Relaxed structures from a DFT study of these cases:
- Co(CO)3(NO) adsorbed on amorphous Si3N4 with 4.3 NH2 and 4.3 NH per nm²
- the reaction Co(CO)3(NO) → Co(CO)2(NO)* + CO on amorphous Si3N4 with 4.3 NH2 and 4.3 NH per nm²

They can include metastable forms and reference structures, such as a clean host or a free molecule. Learned potentials proposed many of the starting structures, and made any amorphous part.

A slab (C3CoH28N47O4Si31), relaxed in r2SCAN+rVV10 with the first 39 atoms held:
114
Lattice="10.7284 0 0 0.5929 10.8538 0 0 0 30" pbc="T T F"
H 2.188 4.547 6
H 5.754 2.33 6.18
H 10.494 4.26 6.169
H 3.997 7.335 6.398
H 6.981 8.052 6.418
H 3.483 2.948 6.589
H 6.258 10.457 6.727
H 5.228 4.858 6.786
Si 1.007 4.578 6.898
H 1.956 8.568 7.009
H 10.335 1.802 7.178
N 3.734 6.919 7.282
Si 5.192 1.868 7.478
N 3.711 2.662 7.536
N 8.811 6.255 7.483
H 2.967 10.382 7.474
N 5.474 0.144 7.553
H 8.732 0.884 7.606
H 11.187 8.916 7.608
N 0.959 6.191 7.706
Si 7.428 7.49 7.714
N 8.138 0.096 7.828
Si 4.791 5.75 7.882
Si 2.231 7.385 7.867
N 10.335 8.554 8.019
N 1.193 3.546 8.276
Si 10.277 6.88 8.401
N 3.258 10.443 8.433
Si 10.619 2.415 8.501
N 6.178 6.616 8.522
Si 6.696 0.455 8.708
N 6.376 2.136 8.84
Si 2.89 3.427 8.774
Si 9.291 9.658 8.783
Si 8.696 4.95 8.914
N 7.897 8.588 8.904
N 9.094 3.269 8.985
N 3.942 4.813 9.137
N 2.371 7.853 9.543
Si 2.263 0.795 9.617
N 0.541 1.139 9.561
Si 3.486 9.261 9.629
Si 7.498 3.027 9.841
N 9.797 5.967 9.783
N 7.277 4.741 9.897
N 3.078 2.262 9.998
N 4.98 8.624 9.995
Si 6.637 8.919 10.038
Si 6.423 6.199 10.215
N 7.103 10.531 10.344
N 9.648 10.527 10.315
Si 3.924 5.089 10.826
N 3.429 10.558 10.807
Si 10.532 0.272 10.904
Si 1.966 7.062 11.101
N 7.029 7.593 11.102
N 5.012 6.281 11.247
N 2.3 5.338 11.286
Si 10.03 5.745 11.439
N 7.794 2.452 11.459
Si 8.427 10.344 11.508
Si 3.659 2.449 11.622
N 4.647 3.788 11.594
Si 4.704 7.942 11.611
N 0.964 9.676 11.604
N 10.511 4.111 11.796
N 11.109 7.047 11.755
N 3.035 7.989 12.138
N 4.741 1.267 12.244
N 10.503 1.354 12.28
Si 9.445 2.757 12.277
Si 4.375 10.705 12.267
Si 1.43 4.241 12.371
Si 10.637 8.572 12.412
N 8.962 8.864 12.364
Si 6.453 1.774 12.547
H 5.106 4.003 12.476
N 8.735 6.032 12.52
Si 7.922 7.515 12.54
N 2.231 2.712 12.582
N 5.252 9.272 12.592
Si 2.142 9.36 12.83
N 7.385 0.386 12.901
H 8.522 5.304 13.191
Si 1.303 1.407 13.274
N 2.935 10.817 13.314
H 5.819 9.124 13.419
H 7.862 10.675 13.73
N 6.207 2.898 13.816
N 9.052 3.218 13.911
N 0.859 8.796 13.869
N 1.301 4.848 14.002
N 7.048 7.652 14.039
H 0.923 5.787 14.062
H 7.014 3.377 14.192
H 9.845 3.702 14.323
H 6.435 6.879 14.269
H 8.818 2.438 14.515
H 5.506 2.674 14.506
H 2.173 4.825 14.517
H 0.972 8.1 14.592
H 7.647 7.832 14.835
N 1.01 1.796 14.913
O 4.08 6.477 14.879
H 0.843 2.767 15.134
O 4.925 0.161 15.506
H 0.44 1.18 15.472
N 3.942 7.442 15.498
C 4.842 10.165 15.857
Co 3.865 8.786 16.429
C 2.293 9.582 16.74
O 1.29 10.073 16.971
C 4.476 8.542 18.079
O 4.884 8.365 19.131

A slab (C3CoH28N47O4Si31), relaxed in r2SCAN+rVV10 with the first 39 atoms held:
114
Lattice="10.7284 0 0 0.5929 10.8538 0 0 0 30" pbc="T T F"
H 2.188 4.547 6
H 5.754 2.33 6.18
H 10.494 4.26 6.169
H 3.997 7.335 6.398
H 6.981 8.052 6.418
H 3.483 2.948 6.589
H 6.258 10.457 6.727
H 5.228 4.858 6.786
Si 1.007 4.578 6.898
H 1.956 8.568 7.009
H 10.335 1.802 7.178
N 3.734 6.919 7.282
Si 5.192 1.868 7.478
N 3.711 2.662 7.536
N 8.811 6.255 7.483
H 2.967 10.382 7.474
N 5.474 0.144 7.553
H 8.732 0.884 7.606
H 11.187 8.916 7.608
N 0.959 6.191 7.706
Si 7.428 7.49 7.714
N 8.138 0.096 7.828
Si 4.791 5.75 7.882
Si 2.231 7.385 7.867
N 10.335 8.554 8.019
N 1.193 3.546 8.276
Si 10.277 6.88 8.401
N 3.258 10.443 8.433
Si 10.619 2.415 8.501
N 6.178 6.616 8.522
Si 6.696 0.455 8.708
N 6.376 2.136 8.84
Si 2.89 3.427 8.774
Si 9.291 9.658 8.783
Si 8.696 4.95 8.914
N 7.897 8.588 8.904
N 9.094 3.269 8.985
N 3.942 4.813 9.137
N 2.371 7.853 9.543
Si 2.261 0.795 9.617
N 0.539 1.137 9.562
Si 3.484 9.261 9.63
Si 7.495 3.03 9.837
N 9.803 5.96 9.787
N 7.273 4.742 9.891
N 3.078 2.262 9.998
N 4.978 8.624 9.996
Si 6.636 8.918 10.036
Si 6.422 6.199 10.215
N 7.1 10.531 10.344
N 9.645 10.514 10.314
Si 3.915 5.099 10.822
N 3.425 10.56 10.809
Si 10.522 0.267 10.898
Si 1.963 7.071 11.099
N 7.03 7.592 11.1
N 5.012 6.281 11.25
N 2.29 5.347 11.264
N 7.784 2.464 11.456
Si 10.044 5.742 11.45
Si 8.424 10.332 11.508
Si 3.649 2.446 11.625
N 4.629 3.793 11.601
Si 4.702 7.944 11.615
N 0.964 9.684 11.616
N 10.534 4.113 11.833
N 11.11 7.058 11.757
N 3.034 7.997 12.137
N 4.739 1.268 12.244
N 10.472 1.355 12.267
Si 9.431 2.777 12.273
Si 4.375 10.706 12.265
Si 1.471 4.263 12.399
Si 10.637 8.576 12.426
N 8.958 8.859 12.375
Si 6.449 1.772 12.544
H 5.066 4.045 12.479
N 8.732 6.024 12.513
Si 7.92 7.504 12.538
N 2.219 2.69 12.582
N 5.255 9.277 12.591
Si 2.144 9.365 12.842
N 7.381 0.384 12.888
Si 1.26 1.398 13.226
H 8.583 5.314 13.223
N 2.942 10.831 13.323
H 5.838 9.145 13.411
H 7.937 10.705 13.743
N 6.208 2.813 13.879
N 8.992 3.22 13.898
N 1.638 4.984 13.95
N 0.859 8.811 13.879
N 7.019 7.623 14.027
H 1.378 5.952 14.063
H 6.873 3.518 14.153
H 6.323 6.903 14.184
H 5.309 2.877 14.326
H 8.517 2.486 14.413
H 9.84 3.43 14.417
H 0.965 8.147 14.631
N 0.739 1.827 14.819
H 1.398 4.43 14.759
H 7.618 7.665 14.843
H 10.686 1.271 15.146
O 3.771 8.175 15.438
H 1.474 1.78 15.511
O 3.77 1.943 15.842
C 4.363 8.997 15.961
O 8.027 10.081 16.029
C 4.114 0.918 16.212
C 6.928 10.127 16.341
Co 5.248 10.229 16.913
N 5.05 10.081 18.529
O 4.911 9.972 19.668

A slab (C3CoH28N47O4Si31), relaxed in r2SCAN+rVV10 with the first 39 atoms held:
114
Lattice="10.7284 0 0 0.5929 10.8538 0 0 0 30" pbc="T T F"
H 2.188 4.547 6
H 5.754 2.33 6.18
H 10.494 4.26 6.169
H 3.997 7.335 6.398
H 6.981 8.052 6.418
H 3.483 2.948 6.589
H 6.258 10.457 6.727
H 5.228 4.858 6.786
Si 1.007 4.578 6.898
H 1.956 8.568 7.009
H 10.335 1.802 7.178
N 3.734 6.919 7.282
Si 5.192 1.868 7.478
N 3.711 2.662 7.536
N 8.811 6.255 7.483
H 2.967 10.382 7.474
N 5.474 0.144 7.553
H 8.732 0.884 7.606
H 11.187 8.916 7.608
N 0.959 6.191 7.706
Si 7.428 7.49 7.714
N 8.138 0.096 7.828
Si 4.791 5.75 7.882
Si 2.231 7.385 7.867
N 10.335 8.554 8.019
N 1.193 3.546 8.276
Si 10.277 6.88 8.401
N 3.258 10.443 8.433
Si 10.619 2.415 8.501
N 6.178 6.616 8.522
Si 6.696 0.455 8.708
N 6.376 2.136 8.84
Si 2.89 3.427 8.774
Si 9.291 9.658 8.783
Si 8.696 4.95 8.914
N 7.897 8.588 8.904
N 9.094 3.269 8.985
N 3.942 4.813 9.137
N 2.371 7.853 9.543
Si 2.257 0.798 9.611
N 0.538 1.14 9.56
Si 3.472 9.264 9.64
Si 7.495 3.03 9.847
N 9.787 5.979 9.784
N 7.28 4.75 9.907
N 3.078 2.261 9.994
N 4.975 8.644 9.989
Si 6.624 8.933 10.008
Si 6.404 6.202 10.217
N 7.105 10.534 10.341
N 9.656 10.521 10.302
Si 3.923 5.073 10.828
N 3.395 10.567 10.814
Si 10.533 0.263 10.9
Si 2.004 7.065 11.114
N 4.995 6.273 11.225
N 6.932 7.643 11.15
N 2.309 5.332 11.298
Si 10.042 5.753 11.437
N 7.782 2.453 11.466
Si 8.439 10.298 11.485
Si 3.645 2.438 11.624
N 4.643 3.772 11.608
Si 4.787 7.947 11.626
N 0.962 9.672 11.617
N 10.505 4.11 11.767
N 0.412 7.034 11.753
N 3.082 8.014 12.139
N 4.72 1.245 12.236
N 10.473 1.351 12.269
Si 9.437 2.766 12.265
N 8.974 8.817 12.3
Si 4.324 10.702 12.282
Si 1.419 4.23 12.364
Si 10.645 8.548 12.405
Si 6.434 1.735 12.537
H 5.09 4 12.493
N 8.762 6.048 12.536
N 2.204 2.69 12.57
Si 7.899 7.501 12.562
N 5.222 9.285 12.693
H 6.186 9.583 12.823
N 7.267 0.266 12.861
Si 2.135 9.343 12.85
H 8.401 5.26 13.061
Si 1.257 1.389 13.271
N 2.906 10.815 13.339
H 7.612 0.002 13.772
N 6.24 2.815 13.841
N 9.08 3.219 13.907
N 0.851 8.765 13.869
N 1.262 4.815 13.999
N 6.994 7.437 14.008
H 0.898 5.758 14.069
H 7.051 3.312 14.188
H 9.837 3.792 14.27
H 6.274 8.097 14.253
H 8.962 2.438 14.544
H 5.556 2.594 14.548
H 2.116 4.762 14.539
H 0.949 8.078 14.602
O 4.039 6.284 14.735
H 7.44 7.044 14.823
N 0.825 1.671 14.906
H 0.724 2.629 15.208
N 4.004 7.234 15.382
O 4.913 0.065 15.557
H 1.365 1.143 15.575
C 4.907 9.991 15.848
Co 4.009 8.54 16.375
C 2.435 9.259 16.817
O 1.436 9.717 17.122
C 4.736 8.221 17.965
O 5.21 7.997 18.979

A slab (C3CoH28N47O4Si31), relaxed in r2SCAN+rVV10 with the first 39 atoms held:
114
Lattice="10.7284 0 0 0.5929 10.8538 0 0 0 30" pbc="T T F"
H 2.188 4.547 6
H 5.754 2.33 6.18
H 10.494 4.26 6.169
H 3.997 7.335 6.398
H 6.981 8.052 6.418
H 3.483 2.948 6.589
H 6.258 10.457 6.727
H 5.228 4.858 6.786
Si 1.007 4.578 6.898
H 1.956 8.568 7.009
H 10.335 1.802 7.178
N 3.734 6.919 7.282
Si 5.192 1.868 7.478
N 3.711 2.662 7.536
N 8.811 6.255 7.483
H 2.967 10.382 7.474
N 5.474 0.144 7.553
H 8.732 0.884 7.606
H 11.187 8.916 7.608
N 0.959 6.191 7.706
Si 7.428 7.49 7.714
N 8.138 0.096 7.828
Si 4.791 5.75 7.882
Si 2.231 7.385 7.867
N 10.335 8.554 8.019
N 1.193 3.546 8.276
Si 10.277 6.88 8.401
N 3.258 10.443 8.433
Si 10.619 2.415 8.501
N 6.178 6.616 8.522
Si 6.696 0.455 8.708
N 6.376 2.136 8.84
Si 2.89 3.427 8.774
Si 9.291 9.658 8.783
Si 8.696 4.95 8.914
N 7.897 8.588 8.904
N 9.094 3.269 8.985
N 3.942 4.813 9.137
N 2.371 7.853 9.543
Si 2.255 0.797 9.612
N 0.535 1.14 9.563
Si 3.474 9.262 9.637
Si 7.493 3.031 9.845
N 9.79 5.977 9.786
N 7.277 4.748 9.9
N 3.065 2.267 10.005
N 4.976 8.64 9.988
Si 6.624 8.931 10.008
Si 6.406 6.201 10.218
N 7.103 10.533 10.34
N 9.652 10.52 10.302
Si 3.918 5.077 10.825
N 3.4 10.564 10.808
Si 10.526 0.264 10.899
Si 2.004 7.067 11.111
N 6.936 7.641 11.149
N 4.996 6.272 11.225
N 2.303 5.335 11.284
Si 10.05 5.749 11.441
N 7.777 2.456 11.465
Si 8.436 10.299 11.487
Si 3.639 2.441 11.634
N 4.633 3.777 11.611
Si 4.787 7.945 11.626
N 0.963 9.675 11.613
N 10.523 4.107 11.777
N 0.416 7.038 11.758
N 3.082 8.016 12.14
N 4.722 1.247 12.232
N 10.458 1.35 12.275
Si 9.43 2.784 12.269
N 8.971 8.82 12.305
Si 4.332 10.701 12.272
Si 1.435 4.251 12.392
Si 10.643 8.552 12.404
Si 6.433 1.743 12.532
H 5.077 4.017 12.492
N 8.753 6.038 12.517
N 2.212 2.695 12.611
Si 7.902 7.491 12.56
N 5.228 9.284 12.691
Si 2.14 9.352 12.846
H 6.193 9.577 12.817
N 7.273 0.279 12.861
H 8.506 5.272 13.137
Si 1.243 1.392 13.249
N 2.917 10.826 13.323
N 6.227 2.807 13.845
H 8.149 10.825 13.778
N 9.036 3.279 13.886
N 0.849 8.787 13.87
N 1.338 4.924 13.98
H 1.276 5.932 14.029
N 7.001 7.43 14.01
H 6.937 3.46 14.138
H 9.881 3.622 14.342
H 6.287 8.097 14.258
H 8.644 2.561 14.483
H 5.484 2.657 14.507
H 2.016 4.585 14.645
H 0.932 8.115 14.617
N 0.733 1.763 14.849
O 4.048 6.34 14.802
H 7.451 7.039 14.824
H 10.708 1.179 15.188
N 3.988 7.3 15.43
O 5 0.067 15.54
H 1.477 1.736 15.535
C 4.951 10.026 15.845
Co 3.978 8.634 16.388
C 2.422 9.439 16.731
O 1.438 9.963 16.979
C 4.616 8.344 18.021
O 5.035 8.137 19.063

A slab (C3CoH28N47O4Si31), relaxed in r2SCAN+rVV10 with the first 39 atoms held:
114
Lattice="10.7284 0 0 0.5929 10.8538 0 0 0 30" pbc="T T F"
H 2.188 4.547 6
H 5.754 2.33 6.18
H 10.494 4.26 6.169
H 3.997 7.335 6.398
H 6.981 8.052 6.418
H 3.483 2.948 6.589
H 6.258 10.457 6.727
H 5.228 4.858 6.786
Si 1.007 4.578 6.898
H 1.956 8.568 7.009
H 10.335 1.802 7.178
N 3.734 6.919 7.282
Si 5.192 1.868 7.478
N 3.711 2.662 7.536
N 8.811 6.255 7.483
H 2.967 10.382 7.474
N 5.474 0.144 7.553
H 8.732 0.884 7.606
H 11.187 8.916 7.608
N 0.959 6.191 7.706
Si 7.428 7.49 7.714
N 8.138 0.096 7.828
Si 4.791 5.75 7.882
Si 2.231 7.385 7.867
N 10.335 8.554 8.019
N 1.193 3.546 8.276
Si 10.277 6.88 8.401
N 3.258 10.443 8.433
Si 10.619 2.415 8.501
N 6.178 6.616 8.522
Si 6.696 0.455 8.708
N 6.376 2.136 8.84
Si 2.89 3.427 8.774
Si 9.291 9.658 8.783
Si 8.696 4.95 8.914
N 7.897 8.588 8.904
N 9.094 3.269 8.985
N 3.942 4.813 9.137
N 2.371 7.853 9.543
Si 2.262 0.794 9.617
N 0.54 1.14 9.564
Si 3.485 9.26 9.629
Si 7.496 3.03 9.838
N 9.802 5.954 9.784
N 7.273 4.741 9.89
N 3.08 2.258 9.993
N 4.979 8.625 9.998
Si 6.637 8.92 10.037
Si 6.425 6.2 10.217
N 7.101 10.532 10.345
N 9.645 10.525 10.314
Si 3.921 5.094 10.824
N 3.425 10.558 10.811
Si 10.522 0.275 10.898
Si 1.962 7.071 11.095
N 7.028 7.597 11.105
N 5.014 6.281 11.249
N 2.3 5.35 11.284
Si 10.041 5.746 11.448
N 7.787 2.46 11.458
Si 8.426 10.344 11.51
Si 3.653 2.445 11.618
N 4.632 3.788 11.595
Si 4.706 7.942 11.614
N 0.964 9.696 11.619
N 11.101 7.07 11.717
N 10.527 4.113 11.835
N 3.035 7.991 12.138
N 4.738 1.266 12.242
N 10.474 1.358 12.274
Si 9.431 2.777 12.279
Si 4.374 10.705 12.269
Si 1.457 4.266 12.396
Si 10.641 8.575 12.41
N 8.964 8.871 12.368
Si 6.446 1.778 12.54
H 5.093 4.003 12.475
N 8.721 6.024 12.502
Si 7.929 7.516 12.538
N 2.22 2.693 12.57
N 5.243 9.27 12.605
Si 2.14 9.359 12.839
N 7.379 0.391 12.9
Si 1.267 1.402 13.222
H 8.619 5.352 13.254
N 2.936 10.827 13.325
H 5.849 9.136 13.406
H 7.846 10.676 13.725
N 6.191 2.903 13.807
N 9.007 3.203 13.915
N 1.466 5.046 13.94
N 0.868 8.763 13.872
H 2.171 5.761 14.049
N 7.062 7.662 14.042
H 6.958 3.454 14.163
H 6.433 6.901 14.268
H 8.609 2.429 14.436
H 9.845 3.486 14.414
H 5.462 2.718 14.478
H 0.984 7.977 14.499
H 1.478 4.426 14.739
N 0.798 1.864 14.826
H 7.677 7.811 14.834
O 4.063 6.729 15.106
H 10.769 1.309 15.206
O 5.071 0.172 15.428
H 1.571 1.806 15.48
C 4.029 7.665 15.761
C 5.003 10.258 15.956
C 2.396 9.721 16.809
Co 4.057 9.057 16.867
O 1.346 10.16 16.863
N 4.623 8.729 18.366
O 5.041 8.495 19.414

A slab (C3CoH28N47O4Si31), relaxed in r2SCAN+rVV10 with the first 39 atoms held:
114
Lattice="10.7284 0 0 0.5929 10.8538 0 0 0 30" pbc="T T F"
H 2.188 4.547 6
H 5.754 2.33 6.18
H 10.494 4.26 6.169
H 3.997 7.335 6.398
H 6.981 8.052 6.418
H 3.483 2.948 6.589
H 6.258 10.457 6.727
H 5.228 4.858 6.786
Si 1.007 4.578 6.898
H 1.956 8.568 7.009
H 10.335 1.802 7.178
N 3.734 6.919 7.282
Si 5.192 1.868 7.478
N 3.711 2.662 7.536
N 8.811 6.255 7.483
H 2.967 10.382 7.474
N 5.474 0.144 7.553
H 8.732 0.884 7.606
H 11.187 8.916 7.608
N 0.959 6.191 7.706
Si 7.428 7.49 7.714
N 8.138 0.096 7.828
Si 4.791 5.75 7.882
Si 2.231 7.385 7.867
N 10.335 8.554 8.019
N 1.193 3.546 8.276
Si 10.277 6.88 8.401
N 3.258 10.443 8.433
Si 10.619 2.415 8.501
N 6.178 6.616 8.522
Si 6.696 0.455 8.708
N 6.376 2.136 8.84
Si 2.89 3.427 8.774
Si 9.291 9.658 8.783
Si 8.696 4.95 8.914
N 7.897 8.588 8.904
N 9.094 3.269 8.985
N 3.942 4.813 9.137
N 2.371 7.853 9.543
Si 2.26 0.794 9.617
N 0.537 1.136 9.562
Si 3.484 9.261 9.628
Si 7.495 3.029 9.839
N 9.803 5.961 9.787
N 7.274 4.741 9.893
N 3.078 2.261 9.997
N 4.979 8.626 9.998
Si 6.638 8.917 10.038
Si 6.423 6.199 10.214
N 7.1 10.529 10.345
N 9.642 10.513 10.318
Si 3.917 5.099 10.822
N 3.426 10.558 10.807
Si 10.521 0.267 10.899
Si 1.963 7.07 11.101
N 7.038 7.587 11.093
N 5.012 6.284 11.25
N 2.293 5.348 11.268
Si 10.045 5.743 11.45
N 7.783 2.462 11.459
Si 8.422 10.329 11.513
Si 3.654 2.446 11.621
N 4.634 3.793 11.599
Si 4.697 7.946 11.611
N 0.959 9.682 11.615
N 10.535 4.112 11.822
N 11.111 7.058 11.758
N 3.033 7.996 12.141
N 4.742 1.267 12.235
N 10.477 1.358 12.269
Si 9.434 2.778 12.27
Si 4.376 10.706 12.264
Si 1.469 4.261 12.396
Si 10.633 8.574 12.428
N 8.952 8.854 12.386
Si 6.449 1.768 12.546
H 5.066 4.043 12.48
N 8.746 6.029 12.526
Si 7.909 7.497 12.541
N 2.225 2.693 12.581
N 5.266 9.276 12.585
Si 2.142 9.369 12.838
N 7.388 0.385 12.895
Si 1.267 1.398 13.225
H 8.563 5.298 13.205
N 2.941 10.833 13.313
H 5.752 9.135 13.463
H 7.901 10.684 13.735
N 6.2 2.799 13.891
N 8.993 3.23 13.889
N 0.861 8.813 13.878
N 1.609 4.973 13.957
H 6.178 6.932 14.042
N 6.97 7.567 14.012
H 1.265 5.916 14.074
H 6.848 3.516 14.173
H 5.302 2.831 14.344
H 8.507 2.508 14.408
H 9.826 3.462 14.422
H 0.97 8.144 14.626
H 1.359 4.389 14.743
N 0.775 1.826 14.829
H 7.528 7.381 14.836
H 10.685 1.322 15.147
O 4.881 0.034 15.526
H 1.51 1.684 15.512
O 9.477 8.197 16.06
C 6.463 10.707 16.064
N 8.887 9.129 16.392
C 8.168 1.154 16.926
O 8.677 2.177 16.945
Co 7.998 10.398 16.92
C 7.444 10.246 18.605
O 7.092 10.136 19.685

A slab (H28N46Si31), relaxed in r2SCAN+rVV10 with the first 39 atoms held:
105
Lattice="10.7284 0 0 0.5929 10.8538 0 0 0 30" pbc="T T F"
H 2.188 4.547 6
H 5.754 2.33 6.18
H 10.494 4.26 6.169
H 3.997 7.335 6.398
H 6.981 8.052 6.418
H 3.483 2.948 6.589
H 6.258 10.457 6.727
H 5.228 4.858 6.786
Si 1.007 4.578 6.898
H 1.956 8.568 7.009
H 10.335 1.802 7.178
N 3.734 6.919 7.282
Si 5.192 1.868 7.478
N 3.711 2.662 7.536
N 8.811 6.255 7.483
H 2.967 10.382 7.474
N 5.474 0.144 7.553
H 8.732 0.884 7.606
H 11.187 8.916 7.608
N 0.959 6.191 7.706
Si 7.428 7.49 7.714
N 8.138 0.096 7.828
Si 4.791 5.75 7.882
Si 2.231 7.385 7.867
N 10.335 8.554 8.019
N 1.193 3.546 8.276
Si 10.277 6.88 8.401
N 3.258 10.443 8.433
Si 10.619 2.415 8.501
N 6.178 6.616 8.522
Si 6.696 0.455 8.708
N 6.376 2.136 8.84
Si 2.89 3.427 8.774
Si 9.291 9.658 8.783
Si 8.696 4.95 8.914
N 7.897 8.588 8.904
N 9.094 3.269 8.985
N 3.942 4.813 9.137
N 2.371 7.853 9.543
Si 2.257 0.797 9.612
N 0.537 1.14 9.561
Si 3.472 9.264 9.641
Si 7.495 3.03 9.846
N 9.789 5.978 9.785
N 7.279 4.75 9.906
N 3.077 2.261 9.995
N 4.974 8.642 9.99
Si 6.623 8.932 10.008
Si 6.404 6.203 10.217
N 7.104 10.533 10.341
N 9.654 10.519 10.303
Si 3.923 5.075 10.826
N 3.396 10.567 10.814
Si 10.532 0.262 10.9
Si 2.002 7.067 11.114
N 6.935 7.641 11.148
N 4.995 6.274 11.225
N 2.307 5.333 11.293
Si 10.042 5.755 11.439
N 7.783 2.455 11.466
Si 8.437 10.294 11.485
Si 3.645 2.439 11.623
N 4.642 3.773 11.606
Si 4.784 7.948 11.63
N 0.96 9.67 11.616
N 10.506 4.113 11.776
N 0.41 7.035 11.756
N 3.079 8.013 12.141
N 4.72 1.247 12.239
N 10.473 1.352 12.269
Si 9.439 2.766 12.266
N 8.97 8.815 12.307
Si 4.324 10.701 12.285
Si 1.424 4.234 12.365
Si 10.643 8.549 12.41
Si 6.436 1.735 12.534
H 5.097 4.004 12.485
N 8.761 6.048 12.539
N 2.204 2.692 12.571
Si 7.892 7.498 12.565
N 5.222 9.286 12.694
H 6.185 9.579 12.833
N 7.269 0.267 12.861
Si 2.134 9.346 12.851
H 8.395 5.258 13.056
Si 1.257 1.389 13.27
N 2.906 10.818 13.337
H 7.625 0.008 13.768
N 6.245 2.808 13.844
N 9.079 3.214 13.91
N 0.85 8.773 13.871
N 1.287 4.833 13.997
N 6.972 7.423 14
H 0.926 5.778 14.059
H 7.05 3.309 14.197
H 6.223 8.054 14.234
H 9.831 3.795 14.274
H 8.973 2.43 14.544
H 5.524 2.634 14.525
H 2.15 4.79 14.526
H 0.949 8.104 14.619
H 7.4 7.015 14.816
N 0.827 1.67 14.907
H 0.738 2.631 15.206
H 1.395 1.15 15.561

A slab (C2CoH28N47O3Si31), relaxed in r2SCAN+rVV10 with the first 39 atoms held:
112
Lattice="10.7284 0 0 0.5929 10.8538 0 0 0 30" pbc="T T F"
H 2.188 4.547 6
H 5.754 2.33 6.18
H 10.494 4.26 6.169
H 3.997 7.335 6.398
H 6.981 8.052 6.418
H 3.483 2.948 6.589
H 6.258 10.457 6.727
H 5.228 4.858 6.786
Si 1.007 4.578 6.898
H 1.956 8.568 7.009
H 10.335 1.802 7.178
N 3.734 6.919 7.282
Si 5.192 1.868 7.478
N 3.711 2.662 7.536
N 8.811 6.255 7.483
H 2.967 10.382 7.474
N 5.474 0.144 7.553
H 8.732 0.884 7.606
H 11.187 8.916 7.608
N 0.959 6.191 7.706
Si 7.428 7.49 7.714
N 8.138 0.096 7.828
Si 4.791 5.75 7.882
Si 2.231 7.385 7.867
N 10.335 8.554 8.019
N 1.193 3.546 8.276
Si 10.277 6.88 8.401
N 3.258 10.443 8.433
Si 10.619 2.415 8.501
N 6.178 6.616 8.522
Si 6.696 0.455 8.708
N 6.376 2.136 8.84
Si 2.89 3.427 8.774
Si 9.291 9.658 8.783
Si 8.696 4.95 8.914
N 7.897 8.588 8.904
N 9.094 3.269 8.985
N 3.942 4.813 9.137
N 2.371 7.853 9.543
Si 2.249 0.795 9.613
N 0.528 1.137 9.568
Si 3.472 9.264 9.637
Si 7.495 3.031 9.844
N 9.797 5.966 9.789
N 7.272 4.745 9.889
N 3.07 2.259 9.991
N 4.974 8.635 9.993
Si 6.625 8.923 10.007
Si 6.412 6.199 10.216
N 7.096 10.527 10.343
N 9.645 10.507 10.311
Si 3.915 5.092 10.826
N 3.394 10.562 10.81
Si 10.519 0.258 10.908
Si 1.981 7.077 11.112
N 6.989 7.62 11.115
N 5.007 6.282 11.246
N 2.294 5.351 11.27
Si 10.052 5.736 11.447
N 7.776 2.468 11.467
Si 8.423 10.305 11.494
Si 3.634 2.44 11.619
N 4.622 3.782 11.605
Si 4.741 7.955 11.624
N 0.953 9.67 11.627
N 10.534 4.109 11.826
N 0.393 7.046 11.767
N 3.062 8.021 12.143
N 4.718 1.248 12.22
N 10.446 1.345 12.282
Si 9.428 2.784 12.281
Si 4.321 10.705 12.279
Si 1.472 4.262 12.405
Si 10.637 8.556 12.441
N 8.957 8.836 12.357
Si 6.421 1.754 12.523
H 5.041 4.009 12.502
N 8.712 5.998 12.49
Si 7.93 7.483 12.526
N 2.203 2.679 12.573
N 5.227 9.28 12.686
H 6.192 9.596 12.76
N 7.24 0.279 12.86
Si 2.129 9.36 12.865
Si 1.242 1.399 13.244
H 8.614 5.313 13.235
N 2.911 10.831 13.329
H 7.649 0.084 13.762
N 6.202 2.822 13.835
N 9.01 3.237 13.909
N 1.631 4.976 13.95
N 0.851 8.796 13.888
H 1.36 5.941 14.07
N 7.026 7.446 14.053
H 6.282 8.138 14.12
H 6.94 3.422 14.168
H 6.567 6.544 14.162
H 9.85 3.518 14.408
H 8.589 2.503 14.468
H 5.47 2.648 14.505
H 0.914 8.186 14.688
N 0.757 1.838 14.837
H 1.383 4.43 14.762
H 10.704 1.305 15.201
H 1.509 1.782 15.514
Co 8.246 7.662 15.718
C 8.745 9.338 15.671
O 9.115 10.431 15.733
N 9.437 6.563 15.863
O 10.34 5.873 16.13
C 7.067 7.663 17.031
O 6.392 7.679 17.958
